Relaxed structures: Zn0.3125Cd0.6875Se/Cd0.3125Mg0.6875Se on Zn0.25Cd0.75Se(001)

Each layer is strained to the substrate's lattice, and an alloy is one quasirandom cell.

A superlattice of the two layers (Cd24Mg15Se48Zn9), relaxed in r2SCAN:
96
Lattice="8.4825 0 0 0 8.4825 0 0 0 35.7057" pbc="T T T"
Zn 4.261 0.023 0.674
Zn 8.46 0.018 0.667
Cd 4.267 4.242 0.673
Zn 8.457 4.222 0.683
Se 2.118 8.476 1.939
Se 6.363 0.098 2.041
Se 2.008 4.253 2.041
Se 6.47 4.146 2.142
Cd 2.107 2.093 3.545
Zn 6.385 2.098 3.528
Cd 2.1 6.397 3.563
Cd 6.379 6.393 3.575
Se 4.354 2.12 4.959
Se 8.373 2.105 4.994
Se 4.224 6.359 5.122
Se 0.012 6.36 5.159
Cd 0.011 0.048 6.641
Cd 4.219 0.054 6.627
Cd 0.014 4.177 6.65
Cd 4.223 4.183 6.636
Se 6.36 0.002 8.162
Se 2.109 0.118 8.245
Se 6.357 4.237 8.194
Se 2.12 4.114 8.277
Zn 2.096 2.097 9.719
Cd 6.391 2.103 9.739
Cd 2.09 6.373 9.718
Cd 6.392 6.378 9.731
Se 4.131 2.012 11.116
Se 0.112 2.118 11.216
Se 4.247 6.474 11.256
Se 8.474 6.36 11.356
Zn 0.005 0.044 12.607
Zn 4.24 0.051 12.594
Zn 0.007 4.194 12.606
Cd 4.253 4.196 12.602
Se 2.129 0.021 13.904
Se 6.359 0.137 13.945
Se 6.48 4.111 14.039
Se 2.015 4.229 13.997
Cd 6.373 6.392 15.418
Cd 2.122 2.096 15.537
Zn 6.382 2.099 15.477
Cd 2.117 6.396 15.481
Se 4.377 2.168 16.946
Se 8.365 2.097 16.954
Se 4.259 6.308 17.02
Se 8.472 6.378 17.026
Cd 4.259 0.018 18.504
Mg 4.26 4.222 18.507
Cd 8.475 4.217 18.543
Cd 8.473 0.019 18.576
Se 2.189 4.22 20.048
Se 2.144 0.017 20.116
Se 6.302 4.289 20.055
Se 6.346 8.44 20.127
Mg 2.132 6.345 21.529
Mg 2.128 2.136 21.559
Cd 6.349 2.143 21.604
Mg 6.357 6.345 21.579
Se 0.011 6.357 23.008
Se 4.236 6.359 23.023
Se 0.064 2.127 23.09
Se 4.171 2.124 23.111
Mg 4.244 4.265 24.512
Mg 8.478 4.263 24.509
Mg 4.245 8.459 24.51
Mg 8.479 8.461 24.507
Se 2.121 4.309 25.938
Se 6.359 4.245 25.972
Se 2.125 8.422 25.953
Se 6.358 8.477 25.985
Mg 6.346 2.127 27.44
Cd 2.14 2.131 27.451
Mg 2.135 6.358 27.467
Mg 6.345 6.354 27.452
Se 8.43 2.138 28.932
Se 0 6.344 28.868
Se 4.237 6.296 28.932
Se 4.297 2.179 28.995
Cd 0.01 8.46 30.449
Cd 0.01 4.264 30.514
Mg 4.226 4.261 30.506
Cd 4.226 8.458 30.474
Se 6.305 4.318 32.012
Se 6.377 8.412 32.012
Se 2.171 4.261 32.066
Se 2.099 8.464 32.064
Mg 2.092 2.113 33.485
Cd 6.38 2.118 33.486
Mg 6.381 6.373 33.546
Mg 2.093 6.373 33.564
Se 4.188 2.012 34.949
Se 0.04 2.128 35.04
Se 4.255 6.485 34.961
Se 8.458 6.355 35.057
